Relaxed surfaces of CaBiSbO6 (P312)

Miller indices refer to the conventional cell with roughly a = 5.4 Å, c = 5.0 Å. A slab's termination, or an adsorbate's site, needn't be the most stable one. Unless it was free, the lattice is the bulk crystal's, which may come from another functional.

A (0001) slab (6 Bi, 6 Ca, 36 O and 6 Sb atoms), relaxed in r2SCAN+rVV10:
54
Lattice="5.3921 0 0 0 9.3394 0 0 0 29.9097" pbc="T T F"
Ca 0.06 9.314 8.043
O 1.674 2.731 8.745
O 2.097 0.033 8.819
O 4.319 1.671 8.829
O 1.564 6.544 8.818
O 4.715 4.766 8.855
O 4.422 7.592 8.896
Bi 0.017 3.155 9.912
Sb 2.684 1.572 9.972
Sb 0.009 6.212 9.986
Bi 2.678 7.744 10.061
O 3.622 2.945 11.047
O 3.433 0.079 11.087
O 1.007 1.638 11.059
O 0.798 4.744 11.088
O 3.752 6.309 11.13
O 0.87 7.643 11.133
Ca 5.381 0.036 12.493
Ca 2.708 4.635 12.468
O 1.965 0.072 13.841
O 4.331 1.681 13.844
O 1.759 2.923 13.842
O 4.663 4.741 13.839
O 1.671 6.327 13.836
O 4.484 7.616 13.839
Sb 0.012 6.228 14.942
Bi 2.705 7.785 14.947
Sb 2.684 1.558 14.968
Bi 5.383 3.115 14.963
O 3.425 0.071 16.071
O 1.025 1.657 16.073
O 3.604 2.947 16.071
O 0.731 4.742 16.069
O 3.758 6.351 16.066
O 0.937 7.593 16.067
Ca 2.707 4.706 17.417
Ca 5.38 9.304 17.442
O 1.898 0.074 18.821
O 4.336 1.639 18.78
O 1.826 2.973 18.777
O 4.655 4.749 18.823
O 1.69 6.308 18.851
O 4.466 7.615 18.863
Bi 0.018 3.074 19.849
Sb 2.687 1.542 19.923
Sb 0.012 6.242 19.938
Bi 2.679 7.824 19.997
O 3.666 2.922 21.013
O 3.374 0.096 21.054
O 1.132 1.875 21.092
O 0.599 4.703 21.091
O 3.769 6.341 21.081
O 1.022 7.401 21.165
Ca 2.636 4.645 21.867

A (10-11) slab (4 Bi, 4 Ca, 24 O and 4 Sb atoms), relaxed in r2SCAN+rVV10 with the first 15 atoms held:
36
Lattice="5.3921 0 0 2.696 6.8147 0 0 0 27.6801" pbc="T T F"
Bi 2.696 4.356 11.547
O 1.656 2.549 11.84
Ca 2.696 0.415 12.114
O 6.312 5.048 12.44
Sb 5.392 3.289 12.681
O 4.656 1.458 13
O 3.736 4.174 13.368
O 1.776 0.223 14.312
O 6.128 3.082 14.528
Bi 5.392 1.156 14.948
O 7.048 6.164 15.241
Ca 2.696 4.03 15.515
O 3.616 1.848 15.841
Sb 2.696 0.089 16.082
O 4.656 5.073 16.401
O 7.035 6.484 7.554
O 3.405 2.626 7.72
Bi 2.759 0.849 8.249
O 4.362 5.816 8.35
Ca 5.273 3.605 8.746
O 0.845 1.436 8.93
Sb 2.684 6.447 9.224
O 1.973 4.603 9.597
O 3.763 0.525 10.037
O 4.473 3.415 10.917
O 3.469 6.257 11.061
O 1.036 0.958 16.772
O 1.695 3.814 17.578
O 6.117 6.717 17.929
Bi 5.358 4.799 18.386
O 4.372 2.923 18.707
Ca 5.511 0.836 18.912
Sb 2.578 3.54 19.293
O 3.555 5.34 19.299
O 1.944 1.887 19.861
O 6.519 4.646 20.083

A (11-22) slab (6 Bi, 6 Ca, 36 O and 6 Sb atoms), relaxed in r2SCAN+rVV10 with the first 21 atoms held:
54
Lattice="7.3286 0 0 0 9.3394 0 0 0 25.8509" pbc="T T F"
O 1.761 0.07 11.037
O 1.626 2.938 11.162
O 1.538 6.332 11.243
Ca 6.723 0 11.359
Sb 3.058 1.557 11.359
Bi 3.058 7.783 11.359
O 4.579 6.332 11.476
O 4.49 2.938 11.557
O 4.355 0.07 11.682
O 7.106 4.739 12.863
O 6.971 7.607 12.988
O 6.883 1.663 13.069
Bi 1.075 3.113 13.185
Ca 4.739 4.67 13.185
Sb 1.075 6.226 13.185
O 2.595 1.663 13.301
O 2.507 7.607 13.383
O 2.372 4.739 13.507
O 5.123 0.07 14.689
O 4.988 2.938 14.814
O 4.899 6.332 14.895
O 0.793 0.791 7.398
O 5.665 2.805 7.541
Bi 6.626 8.08 7.471
O 5.417 6.345 7.602
O 1.149 7.329 7.744
O 1.347 3.706 7.821
Sb 0.134 2.376 8.109
Ca 2.586 9.054 8.069
Ca 1.436 5.487 9.117
O 3.718 4.786 9.23
O 3.46 7.468 9.345
O 3.497 1.586 9.396
Bi 4.931 3.151 9.509
Sb 5.083 6.244 9.506
O 6.292 7.834 9.614
O 6.651 1.829 9.79
O 6.348 4.744 9.796
Sb 6.422 1.57 15.01
Bi 6.434 7.804 15.038
O 0.664 6.368 15.114
Ca 2.759 9.167 15.126
O 0.537 2.988 15.195
O 0.409 0.082 15.267
Ca 0.705 4.752 16.654
O 3.04 4.858 16.785
Sb 4.391 6.301 16.769
O 6.15 1.779 16.932
O 2.276 1.986 16.864
Bi 4.448 3.068 16.902
O 3.172 7.699 16.887
O 6.057 7.388 17.033
O 2.014 0.803 17.244
O 5.637 4.788 17.306

A (2-1-12) slab (6 Bi, 6 Ca, 36 O and 6 Sb atoms), relaxed in r2SCAN+rVV10:
54
Lattice="7.3286 0 0 0 9.3394 0 0 0 26.7876" pbc="T T F"
O 6.652 9.266 7.636
O 1.682 1.744 8.466
O 1.584 7.688 8.474
Ca 3.185 9.299 8.844
Bi 7.109 1.528 8.897
O 5.111 7.639 9.033
Sb 7.132 7.881 8.977
O 4.996 1.748 9.126
O 4.577 4.592 9.308
O 6.955 3.142 10.233
O 7.069 6.296 10.159
O 7.188 9.315 10.317
Bi 4.969 6.197 10.537
Sb 4.971 3.13 10.563
Ca 1.34 4.674 10.74
O 3.001 2.981 10.93
O 2.914 6.407 11.021
O 2.835 9.258 11.153
O 5.235 4.601 11.899
O 5.097 1.76 12.028
O 5.013 7.63 12.108
Bi 3.045 1.558 12.457
Sb 3.054 7.764 12.459
Ca 6.649 0 12.583
O 1.08 7.672 12.798
O 0.984 1.731 12.871
O 0.826 4.593 13.021
O 3.307 9.263 13.767
O 3.149 6.401 13.917
O 3.053 3.002 13.99
Ca 4.812 4.67 14.205
Sb 1.079 3.094 14.328
Bi 1.088 6.228 14.331
O 6.448 2.96 14.68
O 6.365 6.43 14.759
O 6.227 9.27 14.888
O 1.298 4.589 15.635
O 1.219 1.737 15.766
O 1.132 7.65 15.857
Ca 2.793 0.004 16.047
Sb 6.49 7.8 16.224
Bi 6.492 1.527 16.25
O 4.274 4.645 16.471
O 4.393 1.626 16.629
O 4.507 7.812 16.555
O 6.884 9.262 17.48
O 6.465 6.418 17.662
O 6.351 2.969 17.754
Sb 4.33 3.212 17.811
Ca 0.948 4.629 17.943
Bi 4.353 6.198 17.89
O 2.549 3.018 18.314
O 2.451 6.413 18.322
O 4.81 4.597 19.151

A (11-22) slab (6 Bi, 6 Ca, 36 O and 6 Sb atoms), relaxed in r2SCAN+rVV10:
54
Lattice="7.3286 0 0 0 9.3394 0 0 0 24.7936" pbc="T T F"
O 6.034 0.035 7.38
O 5.502 2.585 7.657
O 5.443 6.606 7.711
O 1.295 6.374 7.828
O 1.091 2.924 7.854
Ca 3.594 0.031 8.025
O 1.214 0.075 8.005
Sb 7.187 1.561 8.041
Bi 7.213 7.708 7.973
O 3.756 4.766 9.268
Ca 1.39 4.621 9.4
O 3.604 7.665 9.494
O 3.516 1.65 9.564
Bi 5.035 3.126 9.598
Sb 5.036 6.267 9.608
O 6.58 1.615 9.895
O 6.342 4.76 9.86
O 6.494 7.647 9.924
O 1.767 0.076 11.167
O 1.65 2.944 11.258
O 1.536 6.346 11.355
Sb 3.069 1.558 11.507
Bi 3.055 7.785 11.525
O 4.513 2.94 11.626
O 4.582 6.332 11.552
Ca 6.718 9.329 11.583
O 4.356 0.071 11.836
O 7.106 4.74 12.958
O 6.88 1.663 13.242
Ca 4.743 4.659 13.211
O 6.949 7.61 13.168
Bi 1.078 3.115 13.269
Sb 1.064 6.228 13.287
O 2.597 1.677 13.438
O 2.483 7.614 13.536
O 2.366 4.746 13.626
O 5.119 0.09 14.933
O 4.967 2.978 14.869
O 4.882 6.285 14.898
Sb 6.425 1.598 15.185
O 0.617 6.32 15.229
Bi 6.426 7.796 15.196
O 0.529 2.995 15.3
Ca 2.743 9.291 15.393
O 0.377 0.096 15.525
Bi 4.248 3.038 16.821
Ca 0.539 4.701 16.768
O 2.919 4.744 16.788
Sb 4.274 6.231 16.753
O 3.042 7.594 16.939
O 2.838 1.705 16.966
O 6.019 1.937 17.083
O 5.96 7.254 17.137
O 5.427 4.704 17.413

A (0001) slab (10 Bi, 10 Ca, 60 O and 10 Sb atoms), relaxed in r2SCAN+rVV10 with the first 32 atoms held:
90
Lattice="5.3921 0 0 0 9.3394 0 0 0 39.8362" pbc="T T F"
O 3.432 0.07 16.07
O 1.04 1.663 16.07
O 3.616 2.938 16.07
O 0.736 4.739 16.07
O 3.736 6.332 16.07
O 0.92 7.607 16.07
Ca 0 0 17.436
Ca 2.696 4.67 17.436
O 1.96 0.07 18.803
O 4.352 1.663 18.803
O 1.776 2.938 18.803
O 4.656 4.739 18.803
O 1.656 6.332 18.803
O 4.472 7.607 18.803
Sb 2.696 1.557 19.918
Bi 0 3.113 19.918
Sb 0 6.226 19.918
Bi 2.696 7.783 19.918
O 3.432 0.07 21.033
O 1.04 1.663 21.033
O 3.616 2.938 21.033
O 0.736 4.739 21.033
O 3.736 6.332 21.033
O 0.92 7.607 21.033
Ca 0 0 22.4
Ca 2.696 4.67 22.4
O 1.96 0.07 23.766
O 4.352 1.663 23.766
O 1.776 2.938 23.766
O 4.656 4.739 23.766
O 1.656 6.332 23.766
O 4.472 7.607 23.766
Ca 0.06 9.323 8.044
O 1.669 2.725 8.749
O 2.097 0.031 8.821
O 4.315 1.674 8.833
O 1.57 6.537 8.818
O 4.717 4.763 8.855
O 4.427 7.593 8.895
Bi 0.014 3.153 9.919
Sb 2.682 1.57 9.978
Sb 0.012 6.21 9.984
Bi 2.681 7.742 10.059
O 3.432 0.076 11.089
O 1.003 1.633 11.064
O 3.617 2.947 11.051
O 0.798 4.742 11.09
O 3.755 6.309 11.129
O 0.874 7.638 11.132
Ca 5.383 0.024 12.496
Ca 2.706 4.643 12.472
O 1.968 0.069 13.842
O 4.343 1.677 13.841
O 1.771 2.925 13.84
O 4.663 4.739 13.842
O 1.657 6.331 13.844
O 4.471 7.608 13.846
Sb 2.695 1.555 14.961
Bi 0 3.116 14.959
Sb 0.001 6.227 14.955
Bi 2.696 7.78 14.957
Sb 2.695 1.558 24.882
Bi 0 3.111 24.879
Sb 0.001 6.225 24.876
Bi 2.696 7.785 24.877
O 3.425 0.07 25.994
O 1.039 1.661 25.993
O 3.617 2.938 25.99
O 0.729 4.739 25.994
O 3.745 6.347 25.995
O 0.926 7.594 25.996
Ca 2.705 4.693 27.341
Ca 5.382 9.313 27.364
O 1.898 0.073 28.746
O 4.333 1.64 28.708
O 1.822 2.968 28.704
O 4.656 4.746 28.747
O 1.693 6.303 28.773
O 4.471 7.617 28.785
Bi 0.015 3.072 29.778
Sb 2.684 1.54 29.852
Sb 0.014 6.24 29.858
Bi 2.682 7.823 29.917
O 3.661 2.923 30.942
O 3.371 0.093 30.981
O 1.126 1.867 31.018
O 0.6 4.701 31.015
O 3.774 6.344 31.003
O 1.028 7.395 31.087
Ca 2.636 4.653 31.792
